Relaxed surfaces of Ti6GeN (R-3m)

Miller indices refer to the conventional cell with roughly a = 7.9 Å, c = 6.9 Å. A slab's termination, or an adsorbate's site, needn't be the most stable one. Unless it was free, the lattice is the bulk crystal's, which may come from another functional.

A (12-32) slab (5 Ge, 5 N and 30 Ti atoms), relaxed in r2SCAN with the first 12 atoms held:
40
Lattice="6.4326 0 0 -1.5599 9.2044 0 0 0 23.8115" pbc="T T F"
Ti -0.568 8.333 10.205
Ti 3.772 6.596 10.299
Ti 4.51 2.708 11.459
Ti 2.418 0.972 11.552
Ti -0.568 5.73 11.807
N 2.533 2.983 11.906
Ge 1.753 7.585 11.906
Ti 5.634 0.236 12.005
Ti 2.648 4.995 12.259
Ti 0.556 3.259 12.353
Ti -0.266 8.575 13.513
Ti 4.074 6.838 13.606
Ti 2.352 7.531 7.63
N 4.01 0.403 7.676
Ti 0.941 3.521 7.72
Ti 4.44 9.156 7.84
Ge 3.348 5.011 7.913
Ti -0.831 6.609 7.899
Ti 4.438 2.388 8.036
Ti 2.122 0.818 8.252
Ti 1.292 5.91 9.508
Ti 5.575 4.289 9.579
Ge 0.086 1.731 9.836
Ti 2.483 3.338 9.838
Ti 2.56 9.146 9.796
N -0.663 6.335 9.868
N 4.168 8.836 13.944
Ti 2.583 2.628 13.973
Ge 4.98 4.235 13.976
Ti 0.946 6.025 14.016
Ti 5.923 1.677 14.233
Ti 3.774 0.056 14.303
Ti 2.944 5.148 15.559
Ti 0.628 3.579 15.775
Ge 1.718 0.956 15.899
Ti 4.337 8.562 15.912
Ti -0.934 6.015 15.972
Ti 4.124 2.445 16.092
N 1.055 5.563 16.135
Ti 1.153 7.64 16.181

A (10-10) slab (5 Ge, 5 N and 30 Ti atoms), relaxed in r2SCAN with the first 14 atoms held:
40
Lattice="6.8569 0 0 0 7.8389 0 0 0 25.5157" pbc="T T F"
Ti 6.75 3.919 10.994
Ti 2.178 1.528 11.377
Ti 2.178 6.311 11.377
Ti 4.678 2.392 11.876
Ti 4.678 5.447 11.876
Ti 0.107 0 12.259
Ge 2.286 3.919 12.758
N 5.714 3.919 12.758
Ti 4.464 0 13.257
Ti 6.75 2.392 13.64
Ti 6.75 5.447 13.64
Ti 2.393 1.528 14.139
Ti 2.393 6.311 14.139
Ti 4.678 3.919 14.522
Ti 1.98 2.496 7.616
Ti 1.98 5.343 7.616
Ti 5.185 0 7.894
N 3.27 3.919 8.12
Ge 6.736 3.919 8.321
Ti 2.465 0 8.858
Ti 4.372 2.433 9.085
Ti 4.372 5.406 9.085
Ti 0.043 1.468 9.563
Ti 0.043 6.371 9.563
Ti 2.384 3.919 10.065
N 1.172 0 10.464
Ge 4.65 0 10.492
Ge 6.778 0 15.024
N 3.4 0 15.052
Ti 2.187 3.919 15.451
Ti 4.528 1.468 15.952
Ti 4.528 6.371 15.952
Ti 0.2 2.433 16.431
Ti 0.2 5.406 16.431
Ti 2.107 0 16.657
Ge 4.693 3.919 17.195
N 1.301 3.919 17.396
Ti 6.243 0 17.621
Ti 2.591 2.496 17.899
Ti 2.591 5.343 17.899

A (01-12) slab (4 Ge, 4 N and 24 Ti atoms), relaxed in r2SCAN with the first 13 atoms held:
32
Lattice="5.0702 0 0 0 7.8389 0 0 0 26.1273" pbc="T T F"
Ti 4.518 3.919 10.789
Ti 3.382 1.528 11.603
Ti 3.382 6.311 11.603
N 4.637 0 12.13
Ge 2.102 3.919 12.13
Ti 0.821 1.528 12.657
Ti 0.821 6.311 12.657
Ti 4.755 3.919 13.471
Ti 3.529 0 13.85
Ti 2.393 2.392 14.664
Ti 2.393 5.447 14.664
Ge 1.112 0 15.19
N 3.647 3.919 15.19
Ti 1.554 3.919 7.397
Ti 1.031 0 7.802
Ti 4.298 2.359 8.488
Ti 4.298 5.48 8.488
N 0.458 3.919 9.036
Ge 3.2 0 9.201
Ti 1.772 2.391 9.568
Ti 1.772 5.447 9.568
Ti 0.623 0 10.376
Ti 4.912 2.393 15.713
Ti 4.912 5.446 15.713
Ti 3.8 0 16.489
Ti 2.668 3.919 17.043
Ti 1.44 1.407 17.634
Ti 1.44 6.432 17.634
Ge 0.236 3.919 18.128
N 2.762 0 18.324
Ti 3.948 1.642 18.574
Ti 3.948 6.197 18.574

A (10-11) slab (3 Ge, 3 N and 18 Ti atoms), relaxed in r2SCAN with the first 8 atoms held:
24
Lattice="5.0702 0 0 -0.9896 4.9727 0 0 0 28.116" pbc="T T F"
Ge 3.091 3.767 12.174
Ti 4.372 1.558 13.231
Ti 0.674 4.592 13.231
Ti 1.81 2.206 14.061
N 0.556 0.678 14.586
Ti 3.382 4.122 15.111
Ti 4.518 1.736 15.942
Ti 0.821 4.77 15.942
Ge 4.073 4.964 7.638
Ti 2.583 0.687 8.355
Ti 0.17 2.667 8.355
Ti 2.78 3.388 9.333
N 1.542 1.879 9.74
Ti 0.303 0.369 10.323
Ti 2.804 1.013 11.111
Ti 0.447 2.947 11.111
Ge 2.103 2.563 16.997
Ti 3.386 0.334 18.056
Ti -0.334 3.386 18.056
Ti 0.801 0.976 18.915
N 3.656 4.455 19.48
Ti 2.38 2.9 19.783
Ti 3.395 0.481 20.736
Ti -0.191 3.424 20.736

A (22-43) slab (7 Ge, 7 N and 42 Ti atoms), relaxed in r2SCAN with the first 20 atoms held:
56
Lattice="6.4326 0 0 1.6564 12.7095 0 0 0 25.0443" pbc="T T F"
Ti 2.418 9.103 10.653
N 5.749 11.83 11
Ti 0.992 1.848 11.346
Ti 3.772 12.029 11.485
Ti 4.208 1.049 11.674
Ge 3.313 3.662 11.743
Ti 2.418 6.276 11.813
Ti 4.51 8.005 12.001
Ti 5.634 5.477 12.141
N 2.533 8.204 12.487
Ti 5.864 10.931 12.833
Ti 6.988 8.403 12.973
Ge 0.096 0.036 13.231
Ti 2.648 10.132 13.161
Ti 5.634 2.65 13.301
Ti 1.294 4.379 13.489
Ti 2.418 1.851 13.629
N 5.749 4.578 13.975
Ti 2.648 7.305 14.321
Ti 3.772 4.777 14.461
Ti 3.805 4.425 7.595
Ti 0.845 3.508 7.681
N 4.002 6.425 7.94
Ti 5.985 5.842 8.058
Ti 7.419 9.492 8.45
Ti 2.109 6.749 8.541
Ti 4.401 8.282 8.68
Ti 0.785 0.645 8.858
Ge 3.376 10.858 8.868
Ti 5.578 12.505 9.106
Ti 2.846 2.416 9.235
N 0.832 2.644 9.465
Ti 4.089 5.563 9.928
Ti 5.34 3.044 9.962
Ti 1.144 4.651 10.107
Ge 6.545 7.321 10.272
Ti 5.617 9.887 10.405
Ti 7.717 11.611 10.533
Ti 5.886 6.511 14.569
Ge 4.954 9.076 14.708
Ti 3.916 11.737 14.887
Ti 4.502 0.598 14.993
Ti 7.407 10.805 15.041
N 2.539 1.019 15.456
Ti 0.568 1.314 15.81
Ti 5.888 3.918 15.933
Ge 1.73 5.517 16.124
Ti 2.812 2.998 16.179
Ti 7.105 8.094 16.319
Ti 4.08 6.891 16.532
Ti 2.947 9.63 16.451
Ti 5.517 10.544 16.915
N 7.492 9.978 17.04
Ti 2.723 0.307 17.322
Ge 4.995 1.812 17.41
Ti 7.67 12.03 17.378

A (01-12) slab (8 Ge, 8 N and 48 Ti atoms), relaxed in r2SCAN with the first 24 atoms held:
64
Lattice="5.0702 0 0 0 15.6777 0 0 0 26.9413" pbc="T T F"
Ti 3.382 1.528 11.603
Ti 3.382 6.311 11.603
Ti 3.382 9.367 11.603
Ti 3.382 14.15 11.603
N 4.637 0 12.13
Ge 2.102 3.919 12.13
N 4.637 7.839 12.13
Ge 2.102 11.758 12.13
Ti 0.821 1.528 12.657
Ti 0.821 6.311 12.657
Ti 0.821 9.367 12.657
Ti 0.821 14.15 12.657
Ti 4.755 3.919 13.471
Ti 4.755 11.758 13.471
Ti 3.529 0 13.85
Ti 3.529 7.839 13.85
Ti 2.393 2.392 14.664
Ti 2.393 5.447 14.664
Ti 2.393 10.23 14.664
Ti 2.393 13.286 14.664
Ge 1.112 0 15.19
N 3.647 3.919 15.19
Ge 1.112 7.839 15.19
N 3.647 11.758 15.19
Ti 1.324 3.919 7.401
Ti 1.126 0.594 7.759
Ti 1.126 7.244 7.759
Ti 4.142 2.388 8.514
Ti 4.142 5.451 8.514
Ti 4.457 10.117 8.609
Ti 4.457 13.4 8.609
N 0.529 11.758 8.971
N 0.325 3.919 9.081
Ge 3.132 7.853 9.225
Ge 3.132 15.663 9.225
Ti 1.864 10.309 9.554
Ti 1.864 13.208 9.554
Ti 1.64 2.431 9.685
Ti 1.64 5.408 9.685
Ti 0.566 7.902 10.306
Ti 0.566 15.615 10.306
Ti 4.41 3.919 10.811
Ti 4.545 11.758 10.769
Ti 4.898 2.385 15.711
Ti 4.898 5.454 15.711
Ti 4.916 10.242 15.742
Ti 4.916 13.274 15.742
Ti 3.773 7.853 16.522
Ti 3.773 15.664 16.522
Ti 2.561 11.758 16.916
Ti 2.644 3.919 17.031
Ti 1.361 1.382 17.645
Ti 1.361 6.456 17.645
Ti 1.448 9.339 17.786
Ti 1.448 14.177 17.786
Ge 0.219 3.919 18.121
Ge 0.076 11.758 18.247
N 2.692 0.038 18.329
N 2.692 7.801 18.329
Ti 3.876 1.697 18.563
Ti 3.876 6.142 18.563
Ti 3.924 9.393 18.694
Ti 3.924 14.123 18.694
Ti 2.581 11.758 19.47

A (21-31) slab (10 Ge, 10 N and 60 Ti atoms), relaxed in r2SCAN with the first 26 atoms held:
80
Lattice="5.0702 0 0 -0.8672 19.9651 0 0 0 26.7156" pbc="T T F"
Ti 0.821 8.328 11.365
Ti 2.922 18.311 11.365
Ti 1.664 2.509 11.481
Ti 3.765 12.491 11.481
N 0.556 4.09 12.156
N 2.657 14.073 12.156
Ti 4.518 5.672 12.831
Ti 1.55 15.654 12.831
Ti 2.393 9.835 12.947
Ti -0.576 19.817 12.947
Ti 2.8 0.821 13.361
Ti 4.372 3.006 13.355
Ge 2.102 6.905 13.358
Ti -0.169 10.804 13.361
Ti 1.403 12.989 13.355
Ge 4.203 16.887 13.358
Ti 1.81 3.975 13.768
Ti 3.912 13.957 13.768
Ti -0.315 8.138 13.884
Ti 1.786 18.12 13.884
N 3.647 9.719 14.559
N 0.678 19.702 14.559
Ti 0.438 1.318 15.235
Ti 2.539 11.301 15.235
Ti 3.382 5.481 15.351
Ti 0.414 15.464 15.351
N 1.406 2.883 7.628
Ti 0.596 4.467 8.118
Ti 3.305 8.414 8.196
Ti 2.654 14.353 8.233
Ti 0.12 18.381 8.304
Ti 0.454 1.563 8.574
Ge 3.162 5.691 8.589
Ge 0.122 15.592 8.588
Ti 0.74 9.804 8.727
Ti 2.563 11.755 8.669
Ti 2.686 19.691 8.698
Ti 2.919 2.701 8.82
Ti -0.053 12.685 8.887
Ti 0.854 7.024 9.069
Ti 2.751 16.832 9.068
N 4.63 8.48 9.718
N 1.597 18.395 9.754
Ti 3.489 9.997 10.457
Ti 0.519 19.943 10.535
Ti 4.347 4.209 10.552
Ti 1.323 14.157 10.601
Ti 1.763 5.2 10.937
Ti 3.427 7.317 10.913
Ge 4.077 1.283 10.961
Ge 1.122 11.287 10.994
Ti 3.831 15.188 10.958
Ti 0.424 17.267 10.971
Ge 3.081 2.522 15.722
Ti 2.912 16.507 15.745
Ti 0.776 6.492 15.803
Ti 2.44 8.61 15.779
Ge 0.126 12.527 15.755
Ti -0.495 18.586 15.757
Ti 2.013 19.618 16.114
Ti -0.144 9.6 16.164
Ti 2.817 13.832 16.181
Ti 0.714 3.812 16.259
N 4.643 5.33 16.998
N 1.739 15.38 16.961
Ti 3.349 6.786 17.647
Ti 0.585 16.943 17.647
Ti 4.256 1.124 17.828
Ti 1.284 11.109 17.896
Ti 1.64 2.054 18.046
Ti 3.463 4.006 17.989
Ti 0.649 14.084 18.017
Ge 1.041 8.118 18.127
Ti 3.749 12.247 18.141
Ge 3.214 18.183 18.128
Ti 3.216 15.393 18.412
Ti 0.898 5.396 18.519
Ti 0.682 19.422 18.483
Ti 3.607 9.342 18.597
N 2.797 10.926 19.087

A (11-20) slab (6 Ge, 6 N and 36 Ti atoms), relaxed in r2SCAN with the first 20 atoms held:
48
Lattice="6.8569 0 0 2.2856 9.0515 0 0 0 26.4583" pbc="T T F"
Ti 6.75 1.381 11.269
Ti 4.678 3.145 11.269
Ti 4.464 5.907 11.269
Ti 2.393 7.671 11.269
Ti 2.393 0.882 12.133
Ti 2.178 3.644 12.133
Ti 6.964 5.408 12.133
Ti 6.75 8.169 12.133
Ge 0 0 13.661
N 3.428 0 13.661
Ti 4.464 1.764 13.661
Ti 6.964 2.762 13.661
N 1.143 4.526 13.661
Ge 4.571 4.526 13.661
Ti 2.178 6.29 13.661
Ti 4.678 7.287 13.661
Ti 2.393 0.882 15.189
Ti 2.178 3.644 15.189
Ti 6.964 5.408 15.189
Ti 6.75 8.169 15.189
Ti 2.811 0.966 7.565
Ti 1.759 3.562 7.566
Ti 7.002 1.451 8.311
Ti 4.423 3.075 8.312
Ti 4.627 5.979 8.326
Ti 2.229 7.602 8.326
Ti 4.683 0.458 9.624
Ti 6.746 4.066 9.627
N 5.713 2.263 9.705
N 3.429 6.79 9.698
Ti 4.419 8.594 9.75
Ge 2.285 2.263 9.806
Ti 2.437 4.986 9.751
Ge 6.857 6.788 9.795
Ti 4.675 3.182 16.033
Ti 4.465 5.89 16.016
Ti 6.742 1.417 16.148
Ti 2.399 7.636 16.151
Ti 4.649 0.527 17.488
Ge 2.278 2.266 17.514
Ge 6.873 6.789 17.514
Ti 4.486 8.53 17.493
Ti 6.699 3.997 17.601
Ti 2.465 5.044 17.59
N 5.624 2.292 17.714
N 3.523 6.76 17.714
Ti 4.32 3.175 18.879
Ti 4.838 5.852 18.852
